Relaxed structures: Cmce BaB2Se6(001) on P63/mmc MoTe2(0001)

3 cells of BaB2Se6(001) on 12 of MoTe2(0001), with [1-10] along [11-20]; the film is strained by +4.3% and −3.8% in the plane and +0.2% along its normal. The learned potential PET-MAD placed the film on the substrate, for up to three pairs of terminations. DFT then relaxed up to 6 Å on each side of the interface, with the rest of the substrate held and the rest of the film rigid, and the same atoms of each slab alone.

The interface (24 B, 12 Ba, 48 Mo, 72 Se and 96 Te atoms), relaxed in r2SCAN+rVV10:
252
Lattice="-7.0916 0 0 0 -18.4246 0 0 0 60.48" pbc="T T F"
Te -5.324 -17.401 7.129
Te -1.778 -17.401 7.129
Te -3.551 -14.33 7.129
Te -0.005 -14.33 7.129
Te -5.324 -11.259 7.129
Te -1.778 -11.259 7.129
Te -3.551 -8.189 7.129
Te -0.005 -8.189 7.129
Te -5.324 -5.118 7.129
Te -1.778 -5.118 7.129
Te -3.551 -2.047 7.129
Te -0.005 -2.047 7.129
Mo -3.553 -16.377 8.919
Mo -0.007 -16.377 8.919
Mo -5.326 -13.306 8.919
Mo -1.78 -13.306 8.919
Mo -3.553 -10.235 8.919
Mo -0.007 -10.235 8.919
Mo -5.326 -7.164 8.919
Mo -1.78 -7.164 8.919
Mo -3.553 -4.094 8.919
Mo -0.007 -4.094 8.919
Mo -5.326 -1.023 8.919
Mo -1.78 -1.023 8.919
Te -5.325 -17.401 10.713
Te -1.779 -17.401 10.713
Te -3.552 -14.33 10.713
Te -0.006 -14.33 10.713
Te -5.325 -11.26 10.713
Te -1.779 -11.26 10.713
Te -3.552 -8.189 10.713
Te -0.006 -8.189 10.713
Te -5.325 -5.118 10.713
Te -1.779 -5.118 10.713
Te -3.552 -2.047 10.713
Te -0.006 -2.047 10.713
Te -3.546 -16.377 14.191
Te 0 -16.377 14.191
Te -5.319 -13.307 14.191
Te -1.773 -13.307 14.191
Te -3.546 -10.236 14.191
Te 0 -10.236 14.191
Te -5.319 -7.165 14.191
Te -1.773 -7.165 14.191
Te -3.546 -4.094 14.191
Te 0 -4.094 14.191
Te -5.319 -1.024 14.191
Te -1.773 -1.024 14.191
Mo -5.319 -17.401 15.986
Mo -1.773 -17.401 15.986
Mo -3.546 -14.33 15.986
Mo 0 -14.33 15.986
Mo -5.319 -11.259 15.986
Mo -1.773 -11.259 15.986
Mo -3.546 -8.189 15.986
Mo 0 -8.189 15.986
Mo -5.319 -5.118 15.986
Mo -1.773 -5.118 15.986
Mo -3.546 -2.047 15.986
Mo 0 -2.047 15.986
Te -3.546 -16.377 17.781
Te 0 -16.377 17.781
Te -5.319 -13.307 17.781
Te -1.773 -13.307 17.781
Te -3.546 -10.236 17.781
Te 0 -10.236 17.781
Te -5.319 -7.165 17.781
Te -1.773 -7.165 17.781
Te -3.546 -4.094 17.781
Te 0 -4.094 17.781
Te -5.319 -1.024 17.781
Te -1.773 -1.024 17.781
Te -5.319 -17.401 21.31
Te -1.773 -17.401 21.31
Te -3.546 -14.33 21.31
Te 0 -14.33 21.31
Te -5.319 -11.259 21.31
Te -1.773 -11.259 21.31
Te -3.546 -8.189 21.31
Te 0 -8.189 21.31
Te -5.319 -5.118 21.31
Te -1.773 -5.118 21.31
Te -3.546 -2.047 21.31
Te 0 -2.047 21.31
Mo -3.546 -16.377 23.106
Mo 0 -16.377 23.106
Mo -5.319 -13.307 23.106
Mo -1.773 -13.307 23.106
Mo -3.546 -10.236 23.106
Mo 0 -10.236 23.106
Mo -5.319 -7.165 23.106
Mo -1.773 -7.165 23.106
Mo -3.546 -4.094 23.106
Mo 0 -4.094 23.106
Mo -5.319 -1.024 23.106
Mo -1.773 -1.024 23.106
Te -5.319 -17.401 24.901
Te -1.773 -17.401 24.901
Te -3.546 -14.33 24.901
Te 0 -14.33 24.901
Te -5.319 -11.259 24.901
Te -1.773 -11.259 24.901
Te -3.546 -8.189 24.901
Te 0 -8.189 24.901
Te -5.319 -5.118 24.901
Te -1.773 -5.118 24.901
Te -3.546 -2.047 24.901
Te 0 -2.047 24.901
Te -3.539 -16.375 28.398
Te 0 -16.376 28.395
Te -5.314 -13.315 28.399
Te -1.774 -13.316 28.396
Te -7.081 -10.252 28.38
Te -3.539 -10.252 28.375
Te -5.313 -7.166 28.352
Te -1.753 -7.167 28.353
Te -3.549 -4.098 28.356
Te -0.002 -4.098 28.352
Te -5.319 -1.013 28.362
Te -1.782 -1.011 28.364
Mo -3.532 -8.18 30.135
Mo -1.776 -5.119 30.149
Mo -3.552 -2.057 30.149
Mo -0.006 -2.049 30.136
Mo -5.316 -17.406 30.179
Mo -1.768 -17.409 30.19
Mo -3.543 -14.335 30.199
Mo -0.002 -14.332 30.189
Mo -5.312 -11.263 30.186
Mo -1.764 -11.262 30.178
Mo -7.074 -8.193 30.154
Mo -5.319 -5.121 30.152
Te -3.532 -10.199 31.942
Te -5.295 -7.17 31.936
Te -1.757 -7.166 31.932
Te -0.008 -4.087 31.926
Te -1.777 -1.057 31.942
Te -5.331 -1.048 31.941
Te -7.079 -16.379 31.982
Te -3.545 -16.398 31.981
Te -5.323 -13.309 31.983
Te -1.771 -13.302 31.987
Te -7.086 -10.228 31.968
Te -3.551 -4.098 31.953
Se -1.491 -17.666 35.228
Se -3.827 -11.579 35.218
Se -6.221 -5.438 35.19
Se -3.451 -14.747 35.512
Se -7.036 -12.384 35.504
Se -5.816 -8.62 35.471
Se -2.343 -6.235 35.504
Se -1.11 -2.462 35.453
Se -4.68 -0.052 35.521
B -3.22 -13.022 36.533
B -5.605 -6.887 36.496
B -0.687 -5.515 36.537
B -0.881 -0.735 36.488
B -3.039 -17.782 36.582
B -5.394 -11.669 36.558
Ba -6.573 -15.477 36.81
Ba -1.867 -9.331 36.811
Ba -4.232 -3.191 36.772
Se -1.384 -12.679 37.41
Se -3.786 -6.53 37.404
Se -0.932 -3.744 37.445
Se -6.145 -0.408 37.395
Se -3.293 -16.022 37.505
Se -5.653 -9.899 37.464
Se -7.042 -6.771 38.025
Se -2.302 -0.643 38.037
Se -4.658 -12.909 38.06
Se -7.089 -16.166 40.201
Se -2.361 -10.025 40.201
Se -4.725 -3.883 40.201
Se -3.868 -15.664 40.696
Se -0.682 -13.077 40.655
Se -6.231 -9.522 40.696
Se -3.046 -6.936 40.655
Se -1.504 -3.381 40.696
Se -5.41 -0.794 40.655
B -0.684 -14.831 41.625
Ba -4.338 -12.434 41.642
B -3.048 -8.69 41.625
Ba -6.702 -6.293 41.642
B -5.412 -2.548 41.625
Ba -1.974 -0.151 41.642
B -5.609 -16.185 41.669
B -0.881 -10.043 41.669
B -3.245 -3.902 41.669
Se -5.606 -17.941 42.636
Se -2.431 -15.345 42.589
Se -0.879 -11.799 42.636
Se -4.795 -9.203 42.589
Se -3.243 -5.658 42.636
Se -0.067 -3.061 42.589
Se -6.298 -14.853 43.098
Se -1.571 -8.711 43.098
Se -3.935 -2.57 43.098
Se -1.573 -17.934 45.349
Se -3.937 -11.793 45.349
Se -6.301 -5.651 45.349
Se -3.224 -14.872 45.812
Se -5.588 -8.73 45.812
Se -0.86 -2.589 45.812
Se -4.804 -18.404 45.859
Se -0.076 -12.262 45.859
Se -2.44 -6.121 45.859
B -3.051 -17.903 46.821
Ba -6.716 -15.504 46.794
B -3.244 -13.118 46.782
B -5.415 -11.761 46.821
Ba -1.989 -9.363 46.794
B -5.608 -6.976 46.782
B -0.687 -5.62 46.821
Ba -4.352 -3.221 46.794
B -0.88 -0.835 46.782
Se -3.034 -16.15 47.794
Se -1.506 -12.587 47.758
Se -5.398 -10.009 47.794
Se -3.869 -6.445 47.758
Se -0.67 -3.867 47.794
Se -6.233 -0.304 47.758
Se -4.735 -13.103 48.241
Se -0.007 -6.961 48.241
Se -2.371 -0.82 48.241
Se -7.029 -15.943 50.458
Se -2.301 -9.802 50.458
Se -4.665 -3.66 50.458
Se -0.975 -12.982 51.044
Se -3.338 -6.84 51.044
Se -5.702 -0.698 51.044
Se -3.806 -15.758 51.123
Se -6.17 -9.617 51.123
Se -1.442 -3.475 51.123
Ba -4.279 -12.414 51.625
Ba -6.642 -6.272 51.625
Ba -1.915 -0.131 51.625
B -5.638 -16.091 52.018
B -0.7 -14.738 51.973
B -0.91 -9.95 52.018
B -3.064 -8.596 51.973
B -3.274 -3.808 52.018
B -5.428 -2.454 51.973
Se -5.919 -17.819 53.006
Se -2.324 -15.479 52.994
Se -1.191 -11.677 53.006
Se -4.688 -9.338 52.994
Se -3.555 -5.536 53.006
Se -7.052 -3.196 52.994
Se -6.251 -14.662 53.347
Se -1.523 -8.52 53.347
Se -3.887 -2.379 53.347

The strained slab of Cmce BaB2Se6(001) alone (24 B, 12 Ba and 72 Se atoms), relaxed in r2SCAN+rVV10:
108
Lattice="-7.0916 0 0 0 -18.4246 0 0 0 32" pbc="T T F"
Se -1.496 -17.739 6.91
Se -3.861 -11.597 6.91
Se -6.225 -5.456 6.909
Se -3.495 -14.767 7.228
Se -7.041 -12.4 7.249
Se -5.859 -8.626 7.228
Se -2.314 -6.258 7.25
Se -1.131 -2.484 7.228
Se -4.677 -0.117 7.249
B -3.25 -13.037 8.232
B -5.615 -6.895 8.232
B -0.886 -0.754 8.232
B -3.033 -17.822 8.283
B -5.397 -11.681 8.283
B -0.67 -5.539 8.283
Ba -6.603 -15.498 8.588
Ba -1.877 -9.357 8.588
Ba -4.239 -3.215 8.588
Se -1.418 -12.697 9.126
Se -3.783 -6.556 9.126
Se -6.146 -0.414 9.126
Se -3.283 -16.059 9.204
Se -5.648 -9.918 9.204
Se -0.92 -3.776 9.204
Se -4.662 -12.924 9.787
Se -7.026 -6.782 9.788
Se -2.298 -0.64 9.788
Se -7.078 -16.184 11.977
Se -2.35 -10.042 11.977
Se -4.714 -3.901 11.977
Se -0.671 -13.094 12.431
Se -3.034 -6.953 12.431
Se -5.398 -0.811 12.431
Se -3.856 -15.681 12.471
Se -6.22 -9.54 12.471
Se -1.492 -3.398 12.471
B -5.598 -16.202 13.445
B -0.672 -14.848 13.4
Ba -4.326 -12.452 13.417
B -0.87 -10.061 13.445
B -3.036 -8.707 13.4
Ba -6.69 -6.31 13.417
B -3.234 -3.919 13.445
B -5.4 -2.565 13.4
Ba -1.962 -0.169 13.417
Se -5.595 -17.958 14.411
Se -2.42 -15.362 14.364
Se -0.867 -11.817 14.411
Se -4.784 -9.22 14.364
Se -3.231 -5.675 14.411
Se -0.056 -3.079 14.364
Se -6.287 -14.87 14.873
Se -1.559 -8.729 14.873
Se -3.923 -2.587 14.873
Se -1.562 -17.952 17.125
Se -3.925 -11.81 17.125
Se -6.289 -5.669 17.125
Se -4.793 -18.421 17.634
Se -3.212 -14.889 17.587
Se -0.065 -12.28 17.634
Se -5.576 -8.748 17.587
Se -2.429 -6.138 17.634
Se -0.848 -2.606 17.587
B -3.039 -17.92 18.597
Ba -6.705 -15.522 18.569
B -3.233 -13.135 18.558
B -5.403 -11.778 18.597
Ba -1.977 -9.38 18.569
B -5.596 -6.994 18.558
B -0.675 -5.637 18.597
Ba -4.341 -3.239 18.569
B -0.869 -0.852 18.558
Se -1.494 -12.604 19.533
Se -3.858 -6.463 19.533
Se -6.222 -0.321 19.533
Se -3.023 -16.168 19.57
Se -5.387 -10.026 19.57
Se -0.659 -3.884 19.57
Se -4.724 -13.12 20.017
Se -7.088 -6.979 20.017
Se -2.36 -0.837 20.017
Se -7.018 -15.961 22.234
Se -2.29 -9.819 22.234
Se -4.654 -3.678 22.234
Se -0.963 -12.999 22.819
Se -3.327 -6.857 22.819
Se -5.691 -0.716 22.819
Se -3.795 -15.776 22.898
Se -6.159 -9.634 22.898
Se -1.431 -3.493 22.898
Ba -4.267 -12.431 23.401
Ba -6.631 -6.289 23.401
Ba -1.903 -0.148 23.401
B -0.689 -14.755 23.749
B -3.052 -8.613 23.749
B -5.416 -2.472 23.749
B -5.626 -16.109 23.794
B -0.898 -9.967 23.794
B -3.262 -3.826 23.794
Se -5.907 -17.836 24.782
Se -2.312 -15.496 24.77
Se -1.179 -11.695 24.782
Se -4.676 -9.355 24.77
Se -3.543 -5.553 24.782
Se -7.04 -3.213 24.77
Se -6.239 -14.679 25.122
Se -1.512 -8.538 25.122
Se -3.875 -2.396 25.122
